Relaxed surfaces of V3S (I-42m)

Miller indices refer to the conventional cell with roughly a = 9.5 Å, c = 4.6 Å. A slab's termination, or an adsorbate's site, needn't be the most stable one. Unless it was free, the lattice is the bulk crystal's, which may come from another functional.

A (110) slab with H added as an adsorbate (1 H, 16 S and 48 V atoms), relaxed in RPBE with the first 32 atoms held:
65
Lattice="2.2877 6.7246 0 -9.1506 0 0 0 0 26.6502" pbc="T T F"
V -8.169 0 6.405
V -3.594 0 6.405
S -6.837 1.906 6.462
S -2.262 1.906 6.462
V -4.582 2.469 6.532
V -0.006 2.469 6.532
V -6.869 4.256 6.532
V -2.294 4.256 6.532
S -4.55 4.819 6.462
S 0.026 4.819 6.462
V -5.724 0 7.416
V -1.149 0 7.416
V -8.077 1.244 8.704
V -3.501 1.244 8.704
V -5.794 2.628 8.681
V -1.219 2.628 8.681
V -3.507 4.097 8.681
V 1.069 4.097 8.681
V -5.789 5.481 8.704
V -1.214 5.481 8.704
V -5.665 0 9.945
V -1.09 0 9.945
S -6.863 1.941 10.654
S -2.288 1.941 10.654
S -4.575 4.783 10.654
S 0 4.783 10.654
V -4.575 2.405 11.118
V 0 2.405 11.118
V -6.863 4.32 11.118
V -2.288 4.32 11.118
V -7.946 0 11.396
V -3.37 0 11.396
V -3.371 6.716 12.739
V 1.198 6.714 12.747
V -6.861 2.397 13.028
V -2.291 2.401 13.035
V -4.574 4.326 13.041
V -0.004 4.326 13.037
S -4.563 1.924 13.48
S -0.001 1.921 13.473
S -6.86 4.783 13.495
S -2.279 4.786 13.498
V -7.94 0.002 14.205
V -1.079 6.718 14.205
V -5.774 1.266 15.427
V -1.218 1.252 15.444
V -8.071 2.661 15.412
V -3.48 5.487 15.45
V 1.088 5.504 15.446
V -3.513 2.623 15.46
V -5.773 4.125 15.468
V -1.207 4.106 15.488
V -7.994 0.031 16.716
V -3.424 0.007 16.716
S 0.029 1.962 17.519
S -4.574 1.932 17.605
V -6.871 2.516 17.573
V -4.564 4.275 17.616
V 0.015 4.316 17.605
V -5.867 0.013 17.727
V -2.297 2.469 17.697
S -2.248 4.826 17.745
S -6.819 4.874 17.684
V -1.286 0.051 17.9
H -2.231 1.146 18.957

A (110) slab with S added as an adsorbate (17 S and 48 V atoms), relaxed in RPBE with the first 32 atoms held:
65
Lattice="2.2877 6.7246 0 -9.1506 0 0 0 0 26.6502" pbc="T T F"
V -8.169 0 6.405
V -3.594 0 6.405
S -6.837 1.906 6.462
S -2.262 1.906 6.462
V -4.582 2.469 6.532
V -0.006 2.469 6.532
V -6.869 4.256 6.532
V -2.294 4.256 6.532
S -4.55 4.819 6.462
S 0.026 4.819 6.462
V -5.724 0 7.416
V -1.149 0 7.416
V -8.077 1.244 8.704
V -3.501 1.244 8.704
V -5.794 2.628 8.681
V -1.219 2.628 8.681
V -3.507 4.097 8.681
V 1.069 4.097 8.681
V -5.789 5.481 8.704
V -1.214 5.481 8.704
V -5.665 0 9.945
V -1.09 0 9.945
S -6.863 1.941 10.654
S -2.288 1.941 10.654
S -4.575 4.783 10.654
S 0 4.783 10.654
V -4.575 2.405 11.118
V 0 2.405 11.118
V -6.863 4.32 11.118
V -2.288 4.32 11.118
V -7.946 0 11.396
V -3.37 0 11.396
V 1.205 6.698 12.734
V -3.376 6.693 12.753
V -6.853 2.396 13.024
V -2.288 2.394 13.017
V -4.576 4.324 13.045
V -0.001 4.327 13.046
S 0.02 1.906 13.442
S -4.57 1.898 13.468
S -6.853 4.775 13.509
S -2.29 4.761 13.531
V -5.64 6.716 14.235
V -1.077 6.71 14.207
V -5.804 1.256 15.436
V -1.207 1.252 15.37
V -8.047 2.664 15.381
V -3.497 2.658 15.414
V -5.768 4.148 15.507
V -1.158 4.108 15.5
V -3.493 5.496 15.494
V 1.127 5.517 15.464
V -3.397 0.042 16.721
V -8.03 0.095 16.857
S -0.104 2.082 17.343
S -4.611 1.945 17.499
V -2.373 2.553 17.547
V -4.538 4.306 17.623
V 0.029 4.352 17.634
V -6.915 2.518 17.708
S -6.814 4.847 17.735
V -1.249 0.08 17.772
S -2.207 4.891 17.81
V -3.527 6.723 17.936
S -7.45 0.755 19.255

A (110) slab with S added as an adsorbate (17 S and 48 V atoms), relaxed in RPBE with the first 32 atoms held:
65
Lattice="2.2877 6.7246 0 -9.1506 0 0 0 0 26.6502" pbc="T T F"
V -8.169 0 6.405
V -3.594 0 6.405
S -6.837 1.906 6.462
S -2.262 1.906 6.462
V -4.582 2.469 6.532
V -0.006 2.469 6.532
V -6.869 4.256 6.532
V -2.294 4.256 6.532
S -4.55 4.819 6.462
S 0.026 4.819 6.462
V -5.724 0 7.416
V -1.149 0 7.416
V -8.077 1.244 8.704
V -3.501 1.244 8.704
V -5.794 2.628 8.681
V -1.219 2.628 8.681
V -3.507 4.097 8.681
V 1.069 4.097 8.681
V -5.789 5.481 8.704
V -1.214 5.481 8.704
V -5.665 0 9.945
V -1.09 0 9.945
S -6.863 1.941 10.654
S -2.288 1.941 10.654
S -4.575 4.783 10.654
S 0 4.783 10.654
V -4.575 2.405 11.118
V 0 2.405 11.118
V -6.863 4.32 11.118
V -2.288 4.32 11.118
V -7.946 0 11.396
V -3.37 0 11.396
V -3.379 6.702 12.747
V 1.205 6.714 12.739
V -6.866 2.402 13.038
V -2.282 2.395 13.025
V -4.58 4.323 13.04
V 0.005 4.326 13.043
S -4.576 1.911 13.46
S 0.014 1.925 13.483
S -6.853 4.781 13.504
S -2.29 4.774 13.504
V -5.656 6.714 14.201
V -1.075 6.721 14.2
V -5.811 1.253 15.415
V -1.191 1.27 15.43
V -3.498 2.666 15.389
V -8.085 2.621 15.47
V -5.787 4.094 15.503
V -1.193 4.122 15.464
V -3.488 5.492 15.467
V 1.105 5.488 15.456
V -7.965 0.028 16.7
V -3.41 0.017 16.713
S -4.574 1.946 17.406
S 0.006 1.928 17.617
V -2.305 2.496 17.564
V -4.564 4.3 17.598
V 0.017 4.252 17.591
V -1.29 0.018 17.725
S -6.824 4.834 17.727
S -2.25 4.873 17.668
V -6.88 2.475 17.822
V -5.861 0.052 18.071
S -6.638 1.191 19.795

A (110) slab (16 S and 48 V atoms), relaxed in RPBE with the first 32 atoms held:
64
Lattice="2.2877 6.7246 0 -9.1506 0 0 0 0 26.6502" pbc="T T F"
V -8.169 0 6.405
V -3.594 0 6.405
S -6.837 1.906 6.462
S -2.262 1.906 6.462
V -4.582 2.469 6.532
V -0.006 2.469 6.532
V -6.869 4.256 6.532
V -2.294 4.256 6.532
S -4.55 4.819 6.462
S 0.026 4.819 6.462
V -5.724 0 7.416
V -1.149 0 7.416
V -8.077 1.244 8.704
V -3.501 1.244 8.704
V -5.794 2.628 8.681
V -1.219 2.628 8.681
V -3.507 4.097 8.681
V 1.069 4.097 8.681
V -5.789 5.481 8.704
V -1.214 5.481 8.704
V -5.665 0 9.945
V -1.09 0 9.945
S -6.863 1.941 10.654
S -2.288 1.941 10.654
S -4.575 4.783 10.654
S 0 4.783 10.654
V -4.575 2.405 11.118
V 0 2.405 11.118
V -6.863 4.32 11.118
V -2.288 4.32 11.118
V -7.946 0 11.396
V -3.37 0 11.396
V -5.66 -0.001 12.735
V 1.202 6.724 12.735
V -6.864 2.399 13.037
V -2.289 2.398 13.037
V -4.577 4.326 13.036
V 0 4.325 13.038
S -4.57 1.928 13.489
S 0.007 1.928 13.487
S -6.856 4.796 13.488
S -2.281 4.796 13.488
V -7.941 0.001 14.203
V -3.368 0 14.204
V -5.784 1.241 15.443
V -1.21 1.243 15.441
V -3.496 5.48 15.44
V 1.079 5.48 15.44
V -8.079 2.626 15.465
V -3.505 2.628 15.465
V -5.792 4.095 15.465
V -1.216 4.099 15.465
V -3.432 0.001 16.732
V -5.717 6.724 16.731
V -6.87 2.468 17.614
V -2.294 2.47 17.611
V -4.582 4.255 17.614
V -0.008 4.254 17.611
V -1.305 0 17.739
S -4.55 1.906 17.688
S 0.024 1.906 17.681
S -6.839 4.817 17.681
S -2.262 4.82 17.685
V -3.594 6.724 17.743
